Relaxed structures: Cmcm VB(010) on Pmn21 Te2SO7(010)

9 cells of VB(010) on 2 of Te2SO7(010), with [001] along [100]; the film is strained by +1.1% and −0.5% in the plane and −0.1% along its normal. The learned potential PET-MAD placed the film on the substrate, for up to three pairs of terminations. DFT then relaxed up to 6 Å on each side of the interface, with the rest of the substrate held and the rest of the film rigid, and the same atoms of each slab alone.

The interface (54 B, 84 O, 12 S, 24 Te and 54 V atoms), relaxed in r2SCAN+rVV10:
228
Lattice="0 8.8242 0 -9.1958 0 0 0 0 48" pbc="T T F"
O -8.877 4.415 6.611
O -4.279 4.415 6.611
S -4.868 4.416 7.898
S -0.27 4.416 7.898
O -5.733 3.195 8.113
O -1.135 3.195 8.113
O -5.73 5.638 8.115
O -1.132 5.638 8.115
O -8.465 4.413 9.029
O -3.867 4.413 9.029
Te -6.893 2.673 9.882
Te -2.295 2.673 9.882
Te -6.9 6.148 9.889
Te -2.302 6.148 9.889
O -5.221 1.97 10.497
O -0.623 1.97 10.497
O -5.231 6.855 10.504
O -0.633 6.855 10.504
O -6.379 4.411 10.551
O -1.781 4.411 10.551
O -7.51 2.403 11.805
O -2.912 2.403 11.805
O -7.518 6.41 11.811
O -2.92 6.41 11.811
O -8.683 8.822 11.841
O -4.085 8.822 11.841
Te -4.602 1.777 12.411
Te -0.004 1.777 12.411
Te -4.606 7.047 12.417
Te -0.009 7.047 12.417
O -9.06 4.412 13.408
O -4.462 4.412 13.408
O -6.175 0 13.538
O -1.577 0 13.538
O -8.094 1.22 14.329
O -3.496 1.22 14.329
O -8.094 7.604 14.329
O -3.496 7.604 14.329
S -7.258 0 14.534
S -2.66 0 14.534
S -4.959 4.412 14.779
S -0.361 4.412 14.779
O -5.795 3.192 14.984
O -1.197 3.192 14.984
O -5.795 5.632 14.984
O -1.197 5.632 14.984
O -8.473 4.412 15.775
O -3.876 4.412 15.775
O -6.761 0 15.904
O -2.163 0 15.904
Te -6.914 2.643 16.882
Te -2.316 2.643 16.882
Te -6.914 6.181 16.882
Te -2.316 6.181 16.882
O -5.194 2.091 17.467
O -0.596 2.091 17.467
O -6.479 4.412 17.491
O -1.881 4.412 17.491
O -5.194 6.733 17.467
O -0.596 6.733 17.467
O -8.778 0 18.752
O -4.18 0 18.752
O -7.493 2.321 18.776
O -2.895 2.321 18.776
O -7.493 6.503 18.776
O -2.895 6.503 18.776
Te -4.615 1.769 19.361
Te -0.017 1.769 19.361
Te -4.615 7.055 19.361
Te -0.017 7.055 19.361
O -9.06 4.412 20.339
O -4.462 4.412 20.339
O -6.175 0 20.468
O -1.577 0 20.468
O -8.094 1.22 21.259
O -3.496 1.22 21.259
O -8.094 7.604 21.259
O -3.496 7.604 21.259
S -7.258 0 21.464
S -2.66 0 21.464
S -4.959 4.412 21.71
S -0.361 4.412 21.71
O -5.795 3.192 21.915
O -1.197 3.192 21.915
O -5.795 5.632 21.915
O -1.197 5.632 21.915
O -8.473 4.412 22.706
O -3.876 4.412 22.706
O -6.751 -0.001 22.836
O -2.168 0 22.846
Te -6.861 2.632 23.807
Te -6.871 6.182 23.802
Te -2.366 2.628 23.883
Te -2.37 6.2 23.875
O -5.103 2.128 24.405
O -0.544 2.243 24.439
O -6.434 4.409 24.403
O -0.552 6.585 24.438
O -5.112 6.686 24.402
O -2.115 4.415 24.624
O -2.836 1.955 25.649
O -2.849 6.888 25.635
O -7.497 2.402 25.74
O -7.503 6.412 25.735
O -9.069 8.822 25.682
O -6.102 8.821 25.662
Te -4.733 1.375 26.243
Te -4.747 7.438 26.234
Te -0.02 1.823 26.274
Te -0.023 6.997 26.273
O -2.121 8.797 27.921
O -7.844 7.592 28.14
O -7.847 1.206 28.151
O -5.733 8.814 28.364
S -7.17 8.811 28.632
S -2.399 8.796 29.34
O -3.155 1.186 29.762
O -3.158 7.583 29.76
O -7.308 8.8 30.143
O -1.052 8.794 30.088
V -6.997 1.328 31.717
V -0.842 1.344 31.747
V -3.817 1.405 31.696
V -6.998 7.44 31.715
V -3.817 7.36 31.695
V -0.842 7.421 31.747
V -6.958 4.383 31.83
V -3.882 4.383 31.842
V -0.816 4.383 31.841
B -5.425 2.89 32.346
B -5.425 5.876 32.345
B -8.495 2.885 32.363
B -2.333 2.903 32.395
B -8.495 5.881 32.362
B -2.333 5.862 32.395
B -5.373 8.795 32.388
B -8.515 8.795 32.503
B -2.385 8.795 32.501
B -5.416 1.44 33.352
B -8.496 1.45 33.403
B -2.353 1.45 33.409
B -8.483 4.383 33.402
B -5.421 4.383 33.393
B -2.352 4.383 33.413
B -8.496 7.316 33.403
B -5.417 7.326 33.351
B -2.353 7.315 33.409
V -6.952 2.912 34.041
V -3.892 2.913 34.041
V -6.952 5.854 34.04
V -3.892 5.852 34.041
V -0.817 2.92 34.066
V -0.817 5.846 34.066
V -6.944 8.795 34.058
V -3.899 8.795 34.064
V -0.829 8.795 34.089
V -8.483 1.443 35.722
V -5.421 1.442 35.713
V -2.355 1.442 35.724
V -8.482 4.383 35.715
V -5.421 4.383 35.712
V -2.353 4.383 35.717
V -8.483 7.323 35.721
V -5.421 7.324 35.712
V -2.355 7.323 35.723
B -6.952 2.912 36.383
B -3.887 2.912 36.383
B -0.821 2.912 36.383
B -6.952 5.853 36.383
B -3.887 5.853 36.383
B -0.821 5.853 36.383
B -6.952 8.795 36.383
B -3.887 8.795 36.383
B -0.821 8.795 36.383
B -6.953 1.441 37.392
B -3.887 1.441 37.392
B -0.822 1.441 37.392
B -6.953 4.383 37.392
B -3.887 4.383 37.392
B -0.822 4.383 37.392
B -6.953 7.324 37.392
B -3.887 7.324 37.392
B -0.822 7.324 37.392
V -8.485 2.913 38.051
V -5.42 2.913 38.051
V -2.354 2.913 38.051
V -8.485 5.854 38.051
V -5.42 5.854 38.051
V -2.354 5.854 38.051
V -8.485 8.795 38.051
V -5.42 8.795 38.051
V -2.354 8.795 38.051
V -6.952 1.441 39.695
V -3.887 1.441 39.695
V -0.822 1.441 39.695
V -6.952 4.382 39.695
V -3.887 4.382 39.695
V -0.822 4.382 39.695
V -6.952 7.324 39.695
V -3.887 7.324 39.695
V -0.822 7.324 39.695
B -8.485 2.912 40.366
B -5.42 2.912 40.366
B -2.355 2.912 40.366
B -8.485 5.853 40.366
B -5.42 5.853 40.366
B -2.355 5.853 40.366
B -8.485 8.794 40.366
B -5.42 8.794 40.366
B -2.355 8.794 40.366
B -8.485 1.439 41.375
B -5.42 1.439 41.375
B -2.355 1.439 41.375
B -8.485 4.381 41.375
B -5.42 4.381 41.375
B -2.355 4.381 41.375
B -8.485 7.322 41.375
B -5.42 7.322 41.375
B -2.355 7.322 41.375
V -6.953 2.911 41.933
V -3.888 2.911 41.933
V -0.823 2.911 41.933
V -6.953 5.852 41.933
V -3.888 5.852 41.933
V -0.823 5.852 41.933
V -6.953 8.794 41.933
V -3.888 8.794 41.933
V -0.823 8.794 41.933

The strained slab of Cmcm VB(010) alone (54 B and 54 V atoms), relaxed in r2SCAN+rVV10:
108
Lattice="0 8.8242 0 -9.1958 0 0 0 0 24" pbc="T T F"
V -6.563 1.433 6.9
V -3.498 1.433 6.9
V -0.432 1.433 6.9
V -6.563 4.374 6.9
V -3.498 4.374 6.9
V -0.432 4.374 6.9
V -6.563 7.316 6.9
V -3.498 7.316 6.9
V -0.432 7.316 6.9
B -8.096 2.903 7.496
B -5.03 2.903 7.496
B -1.965 2.903 7.496
B -8.096 5.845 7.496
B -5.03 5.845 7.496
B -1.965 5.845 7.496
B -8.096 8.786 7.496
B -5.03 8.786 7.496
B -1.965 8.786 7.496
B -8.096 1.433 8.506
B -5.03 1.433 8.506
B -1.965 1.433 8.506
B -8.096 4.374 8.506
B -5.03 4.374 8.506
B -1.965 4.374 8.506
B -8.096 7.316 8.506
B -5.03 7.316 8.506
B -1.965 7.316 8.506
V -6.563 2.904 9.171
V -3.498 2.904 9.171
V -0.432 2.904 9.171
V -6.563 5.845 9.171
V -3.498 5.845 9.171
V -0.432 5.845 9.171
V -6.563 8.786 9.171
V -3.498 8.786 9.171
V -0.432 8.786 9.171
V -8.095 1.433 10.831
V -5.03 1.433 10.831
V -1.965 1.433 10.831
V -8.095 4.374 10.831
V -5.03 4.374 10.831
V -1.965 4.374 10.831
V -8.095 7.316 10.831
V -5.03 7.316 10.831
V -1.965 7.316 10.831
B -6.563 2.904 11.498
B -3.497 2.904 11.498
B -0.432 2.904 11.498
B -6.563 5.845 11.498
B -3.497 5.845 11.498
B -0.432 5.845 11.498
B -6.563 8.786 11.498
B -3.497 8.786 11.498
B -0.432 8.786 11.498
B -6.563 1.433 12.506
B -3.498 1.433 12.506
B -0.433 1.433 12.506
B -6.563 4.374 12.506
B -3.498 4.374 12.506
B -0.433 4.374 12.506
B -6.563 7.316 12.506
B -3.498 7.316 12.506
B -0.433 7.316 12.506
V -8.096 2.904 13.165
V -5.03 2.904 13.165
V -1.965 2.904 13.165
V -8.096 5.845 13.165
V -5.03 5.845 13.165
V -1.965 5.845 13.165
V -8.096 8.787 13.165
V -5.03 8.787 13.165
V -1.965 8.787 13.165
V -6.563 1.433 14.809
V -3.498 1.433 14.809
V -0.432 1.433 14.809
V -6.563 4.374 14.809
V -3.498 4.374 14.809
V -0.432 4.374 14.809
V -6.563 7.315 14.809
V -3.498 7.315 14.809
V -0.432 7.315 14.809
B -8.096 2.903 15.48
B -5.031 2.903 15.48
B -1.966 2.903 15.48
B -8.096 5.845 15.48
B -5.031 5.845 15.48
B -1.966 5.845 15.48
B -8.096 8.786 15.48
B -5.031 8.786 15.48
B -1.966 8.786 15.48
B -8.096 1.431 16.49
B -5.031 1.431 16.49
B -1.966 1.431 16.49
B -8.096 4.372 16.49
B -5.031 4.372 16.49
B -1.966 4.372 16.49
B -8.096 7.314 16.49
B -5.031 7.314 16.49
B -1.966 7.314 16.49
V -6.564 2.902 17.048
V -3.499 2.902 17.048
V -0.433 2.902 17.048
V -6.564 5.844 17.048
V -3.499 5.844 17.048
V -0.433 5.844 17.048
V -6.564 8.785 17.048
V -3.499 8.785 17.048
V -0.433 8.785 17.048

The interface (54 B, 84 O, 12 S, 24 Te and 54 V atoms), relaxed in r2SCAN+rVV10:
228
Lattice="0 8.8242 0 -9.1958 0 0 0 0 50.4" pbc="T T F"
O -8.877 4.415 7.474
O -4.279 4.415 7.474
S -4.868 4.416 8.762
S -0.27 4.416 8.762
O -5.733 3.195 8.976
O -1.135 3.195 8.976
O -5.73 5.638 8.979
O -1.132 5.638 8.979
O -8.465 4.413 9.892
O -3.867 4.413 9.892
Te -6.893 2.673 10.745
Te -2.295 2.673 10.745
Te -6.9 6.148 10.753
Te -2.302 6.148 10.753
O -5.221 1.97 11.36
O -0.623 1.97 11.36
O -6.379 4.411 11.414
O -1.781 4.411 11.414
O -5.231 6.855 11.367
O -0.633 6.855 11.367
O -7.51 2.403 12.668
O -2.912 2.403 12.668
O -7.518 6.41 12.674
O -2.92 6.41 12.674
O -8.683 8.822 12.704
O -4.085 8.822 12.704
Te -4.602 1.777 13.274
Te -0.004 1.777 13.274
Te -4.606 7.047 13.28
Te -0.009 7.047 13.28
O -9.06 4.412 14.272
O -4.462 4.412 14.272
O -6.175 0 14.401
O -1.577 0 14.401
O -8.094 1.22 15.192
O -3.496 1.22 15.192
O -8.094 7.604 15.192
O -3.496 7.604 15.192
S -7.258 0 15.397
S -2.66 0 15.397
S -4.959 4.412 15.643
S -0.361 4.412 15.643
O -5.795 3.192 15.848
O -1.197 3.192 15.848
O -5.795 5.632 15.848
O -1.197 5.632 15.848
O -8.473 4.412 16.638
O -3.876 4.412 16.638
O -6.761 0 16.768
O -2.163 0 16.768
Te -6.914 2.643 17.745
Te -2.316 2.643 17.745
Te -6.914 6.181 17.745
Te -2.316 6.181 17.745
O -5.194 2.091 18.33
O -0.596 2.091 18.33
O -5.194 6.733 18.33
O -0.596 6.733 18.33
O -6.479 4.412 18.354
O -1.881 4.412 18.354
O -8.778 0 19.616
O -4.18 0 19.616
O -7.493 2.321 19.64
O -2.895 2.321 19.64
O -7.493 6.503 19.64
O -2.895 6.503 19.64
Te -4.615 1.769 20.225
Te -0.017 1.769 20.225
Te -4.615 7.055 20.225
Te -0.017 7.055 20.225
O -9.06 4.412 21.203
O -4.462 4.412 21.203
O -6.175 0 21.332
O -1.577 0 21.332
O -8.094 1.22 22.123
O -3.496 1.22 22.123
O -8.094 7.604 22.123
O -3.496 7.604 22.123
S -7.258 0 22.328
S -2.66 0 22.328
S -4.959 4.412 22.573
S -0.361 4.412 22.573
O -5.795 3.192 22.778
O -1.197 3.192 22.778
O -5.795 5.632 22.778
O -1.197 5.632 22.778
O -8.473 4.412 23.569
O -3.876 4.412 23.569
O -6.764 -0.001 23.704
O -2.16 0.002 23.703
Te -6.925 2.646 24.678
Te -2.324 2.642 24.694
Te -6.924 6.184 24.677
Te -2.322 6.181 24.695
O -5.244 2.003 25.277
O -0.635 2.039 25.314
O -6.41 4.416 25.259
O -1.821 4.411 25.268
O -5.242 6.825 25.277
O -0.632 6.782 25.313
O -8.79 0.002 26.54
O -4.034 -0.001 26.527
O -2.945 2.439 26.589
O -7.557 2.451 26.585
O -7.559 6.377 26.583
O -2.946 6.379 26.589
Te -4.619 1.722 27.177
Te -0.015 1.75 27.21
Te -4.618 7.101 27.177
Te -0.016 7.077 27.208
O -6.243 8.823 27.738
O -1.567 0.002 28.219
O -7.945 1.21 28.948
O -7.947 7.61 28.948
O -3.511 1.221 28.975
O -3.512 7.607 28.977
S -7.062 8.822 29.029
S -2.667 0.001 29.236
O -6.209 8.823 30.163
O -2.171 8.823 30.57
B -7.174 1.48 32.635
B -4.103 1.485 32.611
B -1.007 1.494 32.641
B -7.16 4.41 32.613
B -4.097 4.41 32.614
B -1.033 4.41 32.614
B -7.174 7.341 32.635
B -4.103 7.336 32.611
B -1.007 7.327 32.641
V -2.552 8.822 32.925
V -5.64 8.822 33.016
V -8.691 2.946 33.066
V -5.633 2.942 33.064
V -2.564 2.943 33.063
V -8.691 5.875 33.066
V -5.633 5.879 33.064
V -2.564 5.877 33.063
V -8.693 8.822 33.076
V -7.164 1.47 34.805
V -4.1 1.47 34.787
V -1.032 1.47 34.801
V -7.163 4.41 34.8
V -4.1 4.41 34.8
V -1.032 4.41 34.8
V -7.164 7.351 34.805
V -4.1 7.351 34.787
V -1.032 7.351 34.801
B -8.697 2.94 35.416
B -5.63 2.939 35.414
B -2.567 2.939 35.413
B -8.697 5.881 35.416
B -5.63 5.882 35.414
B -2.567 5.882 35.413
B -8.697 8.823 35.419
B -5.629 8.823 35.404
B -2.568 8.823 35.397
B -5.629 1.468 36.45
B -2.569 1.466 36.447
B -5.629 7.353 36.45
B -2.569 7.355 36.447
B -8.697 1.469 36.456
B -8.697 4.41 36.456
B -5.631 4.41 36.454
B -2.567 4.41 36.452
B -8.697 7.351 36.456
V -7.163 2.94 37.127
V -4.098 2.938 37.123
V -1.036 2.939 37.125
V -7.163 5.881 37.127
V -4.099 5.883 37.123
V -1.036 5.882 37.125
V -7.163 8.822 37.125
V -4.099 8.822 37.124
V -1.036 8.822 37.125
V -8.697 1.469 38.756
V -5.632 1.469 38.756
V -2.567 1.469 38.756
V -8.697 4.41 38.756
V -5.632 4.41 38.756
V -2.567 4.41 38.756
V -8.697 7.352 38.756
V -5.632 7.352 38.756
V -2.567 7.352 38.756
B -7.165 2.939 39.425
B -4.099 2.939 39.425
B -1.034 2.939 39.425
B -7.165 5.881 39.425
B -4.099 5.881 39.425
B -1.034 5.881 39.425
B -7.165 8.822 39.425
B -4.099 8.822 39.425
B -1.034 8.822 39.425
B -7.165 1.467 40.456
B -4.099 1.467 40.456
B -1.034 1.467 40.456
B -7.165 4.409 40.456
B -4.099 4.409 40.456
B -1.034 4.409 40.456
B -7.165 7.35 40.456
B -4.099 7.35 40.456
B -1.034 7.35 40.456
V -8.697 2.939 41.072
V -5.632 2.939 41.072
V -2.567 2.939 41.072
V -8.697 5.88 41.072
V -5.632 5.88 41.072
V -2.567 5.88 41.072
V -8.697 8.821 41.072
V -5.632 8.821 41.072
V -2.567 8.821 41.072
V -7.165 1.468 42.833
V -4.1 1.468 42.833
V -1.034 1.468 42.833
V -7.165 4.41 42.833
V -4.1 4.41 42.833
V -1.034 4.41 42.833
V -7.165 7.351 42.833
V -4.1 7.351 42.833
V -1.034 7.351 42.833
B -8.696 2.937 43.176
B -5.631 2.937 43.176
B -2.566 2.937 43.176
B -8.696 5.878 43.176
B -5.631 5.878 43.176
B -2.566 5.878 43.176
B -8.696 8.819 43.176
B -5.631 8.819 43.176
B -2.566 8.819 43.176

The strained slab of Cmcm VB(010) alone (54 B and 54 V atoms), relaxed in r2SCAN+rVV10:
108
Lattice="0 8.8242 0 -9.1958 0 0 0 0 24" pbc="T T F"
B -7.371 1.48 6.68
B -4.306 1.48 6.68
B -1.241 1.48 6.68
B -7.371 4.421 6.68
B -4.306 4.421 6.68
B -1.241 4.421 6.68
B -7.371 7.363 6.68
B -4.306 7.363 6.68
B -1.241 7.363 6.68
V -8.904 0.01 7.118
V -5.839 0.01 7.118
V -2.774 0.01 7.118
V -8.904 2.951 7.118
V -5.839 2.951 7.118
V -2.774 2.951 7.118
V -8.904 5.892 7.118
V -5.839 5.892 7.118
V -2.774 5.892 7.118
V -7.372 1.48 8.86
V -4.307 1.48 8.86
V -1.242 1.48 8.86
V -7.372 4.422 8.86
V -4.307 4.422 8.86
V -1.242 4.422 8.86
V -7.372 7.363 8.86
V -4.307 7.363 8.86
V -1.242 7.363 8.86
B -8.905 0.009 9.476
B -5.839 0.009 9.476
B -2.774 0.009 9.476
B -8.905 2.951 9.476
B -5.839 2.951 9.476
B -2.774 2.951 9.476
B -8.905 5.892 9.476
B -5.839 5.892 9.476
B -2.774 5.892 9.476
B -8.905 1.48 10.515
B -5.839 1.48 10.515
B -2.774 1.48 10.515
B -8.905 4.422 10.515
B -5.839 4.422 10.515
B -2.774 4.422 10.515
B -8.905 7.363 10.515
B -5.839 7.363 10.515
B -2.774 7.363 10.515
V -7.372 0.01 11.187
V -4.307 0.01 11.187
V -1.242 0.01 11.187
V -7.372 2.951 11.187
V -4.307 2.951 11.187
V -1.242 2.951 11.187
V -7.372 5.892 11.187
V -4.307 5.892 11.187
V -1.242 5.892 11.187
V -8.905 1.481 12.819
V -5.84 1.481 12.819
V -2.774 1.481 12.819
V -8.905 4.422 12.819
V -5.84 4.422 12.819
V -2.774 4.422 12.819
V -8.905 7.363 12.819
V -5.84 7.363 12.819
V -2.774 7.363 12.819
B -7.372 0.009 13.488
B -4.307 0.009 13.488
B -1.241 0.009 13.488
B -7.372 2.951 13.488
B -4.307 2.951 13.488
B -1.241 2.951 13.488
B -7.372 5.892 13.488
B -4.307 5.892 13.488
B -1.241 5.892 13.488
B -7.372 1.479 14.518
B -4.307 1.479 14.518
B -1.242 1.479 14.518
B -7.372 4.42 14.518
B -4.307 4.42 14.518
B -1.242 4.42 14.518
B -7.372 7.362 14.518
B -4.307 7.362 14.518
B -1.242 7.362 14.518
V -8.905 0.009 15.135
V -5.84 0.009 15.135
V -2.774 0.009 15.135
V -8.905 2.95 15.135
V -5.84 2.95 15.135
V -2.774 2.95 15.135
V -8.905 5.891 15.135
V -5.84 5.891 15.135
V -2.774 5.891 15.135
V -7.372 1.48 16.896
V -4.307 1.48 16.896
V -1.242 1.48 16.896
V -7.372 4.421 16.896
V -4.307 4.421 16.896
V -1.242 4.421 16.896
V -7.372 7.363 16.896
V -4.307 7.363 16.896
V -1.242 7.363 16.896
B -8.903 0.007 17.239
B -5.838 0.007 17.239
B -2.773 0.007 17.239
B -8.903 2.948 17.239
B -5.838 2.948 17.239
B -2.773 2.948 17.239
B -8.903 5.89 17.239
B -5.838 5.89 17.239
B -2.773 5.89 17.239
